Relaxed structures: I-42m Cu2CdSiTe4(110) on P3221 SiO2(01-11)

2 cells of Cu2CdSiTe4(110) on 3 of SiO2(01-11), with [1-11] along [1-213]; the film is strained by +1.1% and −3.0% in the plane and +0.4% along its normal. The learned potential PET-MAD placed the film on the substrate, for up to three pairs of terminations. DFT then relaxed up to 6 Å on each side of the interface, with the rest of the substrate held and the rest of the film rigid, and the same atoms of each slab alone.

The interface (12 Cd, 24 Cu, 108 O, 66 Si and 48 Te atoms), relaxed in r2SCAN+rVV10:
258
Lattice="-2.437 6.8404 0 -12.185 -6.8404 0 0 0 60.48" pbc="T T F"
O -13.514 -1.362 7.181
O -8.64 -1.362 7.181
O -3.766 -1.362 7.181
O -10.377 -3.368 7.98
O -7.94 3.472 7.98
O -3.065 3.472 7.98
Si -9.454 -2.025 8.296
Si -4.58 -2.025 8.296
Si -2.143 4.815 8.296
O -12.298 -5.225 8.445
O -9.861 1.616 8.445
O -4.987 1.616 8.445
Si -10.875 -4.575 8.866
Si -8.438 2.265 8.866
Si -3.564 2.265 8.866
O -12.319 0.99 8.994
O -7.445 0.99 8.994
O -2.571 0.99 8.994
O -10.539 -0.976 9.085
O -5.665 -0.976 9.085
O -3.228 5.864 9.085
Si -10.815 0.562 9.151
Si -5.941 0.562 9.151
Si -1.067 0.562 9.151
O -13.479 -2.534 9.653
O -8.605 -2.534 9.653
O -6.168 4.306 9.653
O -11.085 -4.132 10.426
O -8.648 2.708 10.426
O -3.774 2.708 10.426
O -10.47 0.84 11.097
O -5.596 0.84 11.097
O -0.722 0.84 11.097
Si -13.465 -2.137 11.185
Si -8.591 -2.137 11.185
Si -6.154 4.703 11.185
O -12.473 -0.868 11.468
O -7.599 -0.867 11.468
O -2.725 -0.868 11.468
Si -12.012 -4.604 11.619
Si -9.575 2.236 11.619
Si -4.701 2.236 11.619
O -10.006 -1.704 11.82
O -5.132 -1.704 11.82
O -2.695 5.136 11.82
O -13.042 -3.454 12.048
O -8.168 -3.454 12.048
Si -11.025 -0.511 12.039
Si -6.151 -0.511 12.039
Si -1.277 -0.511 12.039
O -5.731 3.386 12.048
O -11.078 -4.918 12.874
O -8.641 1.922 12.874
O -3.767 1.922 12.874
O -11.078 -0.194 13.615
O -6.204 -0.194 13.615
O -1.33 -0.194 13.615
Si -11.053 -4.657 14.47
Si -8.616 2.183 14.47
Si -3.742 2.183 14.47
O -12.947 -1.725 14.618
O -8.073 -1.725 14.618
O -3.199 -1.725 14.618
O -10.093 -3.396 14.79
O -7.656 3.445 14.79
O -2.782 3.444 14.79
Si -12.012 -0.438 14.905
Si -7.138 -0.438 14.905
Si -2.264 -0.438 14.905
O -12.53 -4.321 15.02
O -10.093 2.519 15.02
O -5.219 2.519 15.02
O -12.947 0.849 15.192
O -8.073 0.849 15.192
O -3.199 0.849 15.192
Si -13.49 -3.06 15.341
Si -8.616 -3.06 15.341
Si -6.179 3.78 15.341
O -11.078 -0.683 16.196
O -6.204 -0.683 16.196
O -1.33 -0.683 16.196
O -13.515 -2.799 16.936
O -8.641 -2.799 16.936
O -6.204 4.042 16.936
Si -11.053 -0.421 17.791
Si -6.179 -0.421 17.791
Si -1.305 -0.421 17.791
O -10.51 -4.33 17.939
O -8.073 2.51 17.939
O -3.199 2.51 17.939
O -10.093 0.84 18.112
O -5.219 0.84 18.112
O -0.345 0.84 18.112
Si -9.575 -3.043 18.227
Si -7.138 3.797 18.227
Si -2.264 3.797 18.227
O -12.53 -0.085 18.342
O -7.656 -0.085 18.342
O -2.782 -0.085 18.342
O -10.51 -1.756 18.514
O -5.636 -1.756 18.514
O -3.199 5.085 18.514
Si -11.053 -5.665 18.662
Si -8.616 1.176 18.662
Si -3.742 1.176 18.662
O -8.641 -3.287 19.517
O -6.204 3.553 19.517
O -1.33 3.553 19.517
O -11.078 -5.403 20.258
O -8.641 1.437 20.258
O -3.767 1.437 20.258
Si -13.47 -3.072 21.129
Si -8.561 -2.903 21.084
Si -6.168 3.751 21.129
O -0.858 -0.165 21.217
O -7.52 -1.726 21.332
O -5.427 -0.145 21.292
O -10.592 -0.018 21.374
Si -12.06 -5.761 21.494
O -12.464 -1.846 21.455
O -5.216 4.994 21.475
Si -9.522 1.156 21.563
Si -4.591 1.203 21.616
O -5.216 -2.772 21.685
O -9.989 -2.571 21.702
O -2.743 4.13 21.705
O -12.915 -4.426 21.812
O -5.648 2.406 21.836
O -8.043 -4.277 22.048
Si -6.059 -1.427 22.008
Si -11.069 -1.408 22.114
Si -3.755 5.356 22.06
O -13.486 0.615 22.661
O -8.454 0.891 22.7
O -3.591 1.129 22.875
O -6.137 -1.103 23.568
O -3.805 5.597 23.638
O -11.061 -1.202 23.692
Si -8.473 -4.076 23.885
O -10.007 -4.379 24.092
O -8.12 -2.573 24.137
Si -10.974 -5.699 24.182
Si -8.464 1.198 24.298
O -12.445 -5.191 24.541
Si -3.571 1.328 24.503
O -7.543 2.487 24.531
O -10.011 1.644 24.57
Si -7.119 -1.444 24.834
O -5.086 1.68 24.933
O -5.674 4.26 24.932
O -12.797 -2.574 25.04
O -2.608 2.553 24.981
O -8.078 -0.131 25.062
Si -4.589 5.488 25.095
Si -11.812 -1.268 25.176
O -12.822 0.036 25.161
O -3.094 -0.022 25.195
Si -6.175 2.808 25.348
Si -1.06 2.773 25.413
O -6.4 -1.885 26.14
O -3.638 5.295 26.317
O -10.829 -1.247 26.395
Te -12.083 -4.838 27.533
Cu -6.42 -0.5 27.457
Cu -2.68 6.322 27.541
Te -6.499 1.992 27.71
Cd -10.802 -0.362 28.354
Te -8.203 -4.478 29.055
Te -3.412 2.486 29.157
Te -13.302 -1.272 29.338
Si -8.216 2.91 29.392
Si -13.189 -3.796 29.542
Te -5.851 -1.43 29.642
Cd -3.357 -0.172 29.77
Te -11.712 -4.76 31.348
Cu -9.248 -3.92 31.384
Te -6.921 1.955 31.353
Cu -4.519 2.808 31.434
Te -9.554 -1.349 31.49
Cu -14.252 -0.437 31.533
Cu -7.186 -0.544 31.635
Te -4.388 5.369 31.74
Cd -13.068 -3.955 33.655
Te -13.093 -1.165 33.657
Te -5.782 -1.165 33.657
Si -10.648 -0.52 33.66
Si -3.337 -0.52 33.66
Te -10.841 1.998 33.658
Te -3.53 1.998 33.658
Cd -8.194 2.886 33.655
Te -9.354 -1.417 35.651
Te -4.48 5.424 35.651
Cu -9.414 -3.955 35.831
Cu -14.282 -0.533 35.83
Cu -6.971 -0.533 35.83
Cu -4.54 2.885 35.831
Te -11.797 -4.834 36.011
Te -6.923 2.006 36.011
Te -8.219 -4.585 38.003
Si -13.085 -3.94 38.006
Te -13.277 -1.422 38.004
Te -5.966 -1.422 38.004
Cd -10.631 -0.535 38.001
Cd -3.32 -0.534 38.001
Te -3.345 2.255 38.003
Si -8.211 2.9 38.006
Te -11.791 -4.837 39.997
Te -6.917 2.004 39.997
Cu -9.408 -3.953 40.176
Cu -14.288 -0.535 40.177
Cu -6.977 -0.535 40.177
Cu -4.534 2.887 40.176
Te -9.36 -1.414 40.357
Te -4.486 5.426 40.357
Cd -13.068 -3.955 42.346
Te -13.093 -1.165 42.349
Te -5.782 -1.165 42.349
Te -10.841 1.998 42.35
Te -3.53 1.998 42.35
Cd -8.194 2.886 42.346
Si -10.648 -0.52 42.351
Si -3.337 -0.52 42.351
Te -9.354 -1.417 44.342
Te -4.48 5.424 44.342
Cu -9.414 -3.955 44.523
Cu -14.282 -0.533 44.522
Cu -6.971 -0.533 44.522
Cu -4.54 2.885 44.523
Te -11.797 -4.834 44.702
Te -6.923 2.006 44.702
Te -8.219 -4.585 46.694
Si -13.085 -3.94 46.697
Te -13.277 -1.422 46.696
Te -5.966 -1.422 46.696
Cd -10.631 -0.535 46.692
Cd -3.32 -0.534 46.692
Te -3.345 2.255 46.694
Si -8.211 2.9 46.697
Te -11.758 -4.883 48.637
Te -6.884 1.957 48.637
Cu -9.458 -3.818 48.786
Cu -4.584 3.022 48.786
Cu -14.173 -0.663 49.017
Cu -6.862 -0.663 49.017
Te -9.373 -1.302 49.096
Te -4.499 5.538 49.096
Cd -13.302 -3.445 50.412
Cd -8.428 3.395 50.412
Te -10.81 2.055 50.89
Te -3.499 2.055 50.89
Si -10.645 -0.495 51.188
Si -3.334 -0.495 51.188
Te -13.143 -0.904 51.358
Te -5.832 -0.904 51.358
Cu -9.157 -3.124 52.479
Cu -4.283 3.717 52.479
Te -9.467 -0.887 53.308
Te -2.156 -0.887 53.308

The strained slab of I-42m Cu2CdSiTe4(110) alone (12 Cd, 24 Cu, 12 Si and 48 Te atoms), relaxed in r2SCAN+rVV10:
96
Lattice="-2.437 6.8404 0 -12.185 -6.8404 0 0 0 40.32" pbc="T T F"
Te -11.897 -4.302 7.034
Te -7.023 2.538 7.034
Cu -14.013 0.299 7.842
Cu -6.702 0.299 7.842
Te -8.238 -4.32 9.007
Te -3.364 2.52 9.007
Si -13.046 -3.892 9.162
Si -8.172 2.948 9.162
Te -13.227 -1.339 9.438
Te -5.916 -1.339 9.438
Cd -10.831 -0.032 9.903
Cd -3.52 -0.031 9.903
Te -11.785 -4.707 11.247
Te -6.911 2.134 11.247
Cu -9.287 -4.04 11.331
Cu -4.413 2.8 11.331
Cu -14.308 -0.381 11.539
Cu -6.997 -0.381 11.539
Te -9.299 -1.437 11.708
Te -4.425 5.404 11.708
Cd -13.052 -3.916 13.64
Te -13.077 -1.126 13.643
Te -5.766 -1.126 13.643
Si -10.632 -0.481 13.645
Si -3.321 -0.481 13.645
Te -10.825 2.037 13.644
Te -3.514 2.037 13.644
Cd -8.178 2.924 13.64
Te -9.339 -1.378 15.636
Te -4.465 5.462 15.636
Cu -9.398 -3.917 15.817
Cu -14.267 -0.495 15.816
Cu -6.955 -0.495 15.816
Cu -4.524 2.924 15.817
Te -11.782 -4.796 15.996
Te -6.907 2.045 15.996
Te -8.203 -4.546 17.988
Si -13.069 -3.902 17.991
Te -13.262 -1.383 17.989
Te -5.951 -1.383 17.989
Cd -10.615 -0.496 17.986
Cd -3.304 -0.496 17.986
Te -3.329 2.294 17.988
Si -8.195 2.939 17.991
Te -11.775 -4.798 19.982
Te -6.902 2.042 19.982
Cu -9.393 -3.915 20.161
Cu -14.272 -0.496 20.162
Cu -6.961 -0.496 20.162
Cu -4.519 2.926 20.161
Te -9.345 -1.375 20.342
Te -4.471 5.465 20.342
Cd -13.052 -3.916 22.332
Te -13.077 -1.126 22.334
Te -5.766 -1.126 22.334
Si -10.632 -0.481 22.337
Si -3.321 -0.481 22.337
Te -10.825 2.037 22.335
Te -3.514 2.037 22.335
Cd -8.178 2.924 22.332
Te -9.339 -1.378 24.328
Te -4.465 5.462 24.328
Cu -9.398 -3.917 24.508
Cu -14.267 -0.495 24.507
Cu -6.955 -0.495 24.507
Cu -4.524 2.924 24.508
Te -11.782 -4.796 24.688
Te -6.907 2.045 24.688
Te -8.203 -4.546 26.68
Si -13.069 -3.902 26.682
Te -13.262 -1.383 26.681
Te -5.951 -1.383 26.681
Cd -10.615 -0.496 26.677
Cd -3.304 -0.496 26.677
Te -3.329 2.294 26.68
Si -8.195 2.939 26.682
Te -11.742 -4.844 28.622
Te -6.868 1.996 28.622
Cu -9.442 -3.78 28.771
Cu -4.568 3.061 28.771
Cu -14.157 -0.624 29.003
Cu -6.846 -0.624 29.003
Te -9.357 -1.263 29.081
Te -4.484 5.577 29.081
Cd -13.286 -3.406 30.397
Cd -8.412 3.434 30.397
Te -10.794 2.094 30.875
Te -3.483 2.094 30.875
Si -10.629 -0.456 31.173
Si -3.318 -0.456 31.173
Te -13.127 -0.865 31.344
Te -5.816 -0.865 31.344
Cu -9.141 -3.085 32.464
Cu -4.267 3.756 32.464
Te -9.452 -0.849 33.293
Te -2.14 -0.849 33.293
